Relaxed structures from a DFT study of gaseous IF7; name: iodine heptafluoride

They can include metastable forms and fragments. An ion may have rearranged or come apart. Learned potentials proposed many of the starting structures.

The neutral form of IF7 (7 F and 1 I atoms, singlet), relaxed in ωB97X-D3(BJ):
8
pbc="F F F"
I 0 0 0
F 0.053 0.303 1.844
F 0.242 -1.648 0.85
F 0.015 -1.33 -1.314
F -0.199 0.831 -1.664
F -1.8 -0.161 0.117
F 1.799 0.161 -0.12
F -0.111 1.845 0.286

The cation of IF7 (7 F and 1 I atoms, charge +1, doublet), relaxed in ωB97X-D3(BJ):
8
pbc="F F F"
I -0.07 -0.454 -0.012
F -0.575 0.585 1.354
F 0.593 -1.647 1.145
F 0.43 -1.5 -1.375
F -0.739 0.733 -1.172
F -1.654 -1.285 0.04
F 1.516 0.37 -0.065
F 0.499 3.198 0.085

The anion of IF7 (7 F and 1 I atoms, charge -1, doublet), relaxed in ωB97X-D3(BJ):
8
pbc="F F F"
I -0.001 0.016 0.022
F -0.65 0.323 1.9
F 0.601 -1.556 0.983
F -0.013 -1.307 -1.371
F -0.516 1.094 -1.496
F -1.879 -0.463 -0.046
F 1.85 0.043 -0.528
F 0.608 1.851 0.535
